Relaxed structures from a DFT study of interstitial O in amorphous InGaZnO4 (cooled at 270 K/ps)

They can include metastable forms and reference structures, such as a clean host or a free molecule. Learned potentials proposed many of the starting structures, and made any amorphous part.

A periodic cell (Ga24In24O97Zn24, charge -2), relaxed in HSE06:
169
Lattice="12.8664 0 0 0 12.8664 0 0 0 12.8664" pbc="T T T"
O 0.661 6.298 0.001
Zn 2.414 5.538 0.086
O 4.032 6.563 0.095
O 6.765 6.844 0.431
O 11.577 4.288 0.632
O 9.812 6.655 0.717
Zn 9.663 10.729 0.66
Zn 8.913 3.005 1.025
Ga 3.239 9.083 1.004
Zn 10.687 0.614 1.139
O 5 1.155 1.095
Zn 3.714 12.58 1.097
Zn 8.212 8.017 1.152
O 8.12 11.714 1.2
In 3.455 2.672 1.298
O 5.176 3.971 1.347
O 3.977 10.754 1.307
O 12.458 1.569 1.528
O 1.876 4.13 1.471
In 0.174 10.093 1.517
O 2.265 0.959 1.684
O 7.758 1.584 1.705
Ga 12.795 3.465 1.822
Zn 5.139 6.4 1.839
Ga 10.708 5.473 1.958
O 1.691 8.72 1.984
O 11.005 10.068 2.097
Zn 6.091 2.317 2.234
O 9.104 4.487 2.276
O 4.387 8.315 2.251
O 10.119 0.178 2.921
Zn 7.939 12.683 2.87
O 8.28 8.512 3.025
O 0.494 11.592 3.028
O 11.797 4.401 3.114
O 11.177 6.965 3.086
In 4.931 10.279 3.13
In 0.848 0.904 3.242
O 3.746 5.79 3.194
Ga 2.257 4.547 3.301
O 6.603 6.237 3.381
Zn 11.438 11.707 3.429
Ga 7.819 4.812 3.491
O 0.883 3.056 3.621
O 3.595 3.158 3.65
In 10.257 8.777 3.607
O 6.082 11.906 3.551
O 6.614 3.392 3.743
In 2.733 7.7 3.66
O 1.291 6.085 3.764
Zn 5.011 4.588 4.069
Ga 7.013 7.881 4.227
Ga 12.5 6.664 4.327
O 3.203 10.137 4.368
Zn 1.686 11.223 4.606
O 8.069 0.609 4.71
O 12.173 0.719 4.725
O 5.711 9.064 4.658
In 10.114 1.139 4.82
Ga 12.365 3.612 4.827
O 10.731 10.552 4.784
O 2.177 0.401 4.857
Zn 3.574 1.77 5.048
O 0.126 8.376 4.959
Zn 7.127 2.274 5.235
O 8.365 4.913 5.214
O 10.623 3.063 5.303
O 12.25 5.319 5.647
O 10.487 8.142 5.642
In 6.316 12.188 5.578
O 5.484 1.255 5.726
O 3.053 7.709 5.708
O 5.554 4.912 5.94
O 7.621 7.515 5.958
Ga 11.799 9.596 6.089
Zn 9.499 11.316 6.122
In 4.154 9.424 6.18
O 7.709 10.802 6.163
O 0.417 11.281 6.193
O 0.752 2.753 6.322
In 0.644 0.622 6.362
Ga 9.472 4.006 6.487
Ga 7.125 5.788 6.484
Zn 1.342 7.888 6.489
O 9.853 0.319 6.842
O 3.582 2.611 6.86
O 8.19 2.693 6.857
Ga 9.505 7.328 6.906
O 4.766 11.419 6.901
Ga 4.52 4.253 7.267
O 10.751 10.6 7.449
Ga 12.269 5.364 7.483
O 8.78 5.636 7.451
O 0.065 9.124 7.552
In 7.337 9.431 7.578
Ga 1.901 3.249 7.704
In 5.266 1.465 7.802
O 5.444 8.784 7.767
O 2.721 9.85 7.802
Ga 8.619 1.242 7.92
O 10.78 4.029 7.884
O 2.926 4.836 7.854
O 0.753 6.639 7.864
Ga 1.051 10.712 7.909
O 11.012 6.688 8.039
O 7.048 0.305 8.127
O 1.937 12.452 8.062
O 12.358 1.109 8.225
O 6.191 6.036 8.247
Zn 11.124 12.418 8.157
O 8.941 8.396 8.262
Ga 3.696 11.64 8.453
O 5.572 3.4 8.552
O 0.369 4.156 8.597
Ga 11.88 2.845 8.804
Ga 5.363 7.493 9.018
In 12.271 7.941 9.139
O 4.479 0.319 9.249
Zn 9.821 10.09 9.152
O 2.14 2.273 9.335
In 2.045 5.958 9.326
Ga 6.59 4.668 9.425
Zn 1.103 0.622 9.49
In 9.733 5.671 9.467
O 3.646 7.259 9.519
O 7.825 10.323 9.53
O 9.292 1.451 9.6
O 8.291 4.214 9.728
Zn 6.961 12.024 9.719
In 2.687 9.061 9.834
O 0.901 10.516 9.845
O 10.699 11.829 9.936
O 3.74 10.781 10.131
O 1.105 7.696 10.327
O 11.065 9.115 10.335
O 11.473 2.931 10.577
O 11.463 6.104 10.71
O 6.036 8.041 10.66
Zn 8.46 2.687 10.915
O 8.818 6.952 10.891
Zn 7.863 8.795 10.873
O 0 0.255 10.996
In 10.801 0.821 10.992
Ga 2.33 3.042 10.982
O 1.934 4.842 11.026
O 5.707 5.197 10.965
In 12.181 10.915 11.247
In 4.777 0.77 11.281
O 6.612 1.946 11.432
O 6.321 12.214 11.49
Zn 2.428 11.155 11.579
In 12.546 4.528 11.679
O 3.907 2.742 11.887
Ga 5.505 6.815 11.914
O 2.973 0.082 12.049
In 10.584 7.786 11.961
O 0.996 2.701 12.182
Ga 0.947 7.927 12.19
O 2.515 9.021 12.168
In 5.89 3.654 12.339
O 9.499 1.499 12.539
O 8.007 3.983 12.486
Zn 8.357 5.824 12.457
O 12.35 8.973 12.609
O 8.944 9.143 12.563
O 10.948 12.006 12.696
In 7.501 0.381 12.846
In 0.943 0.691 12.832
O 0.876 11.361 12.848
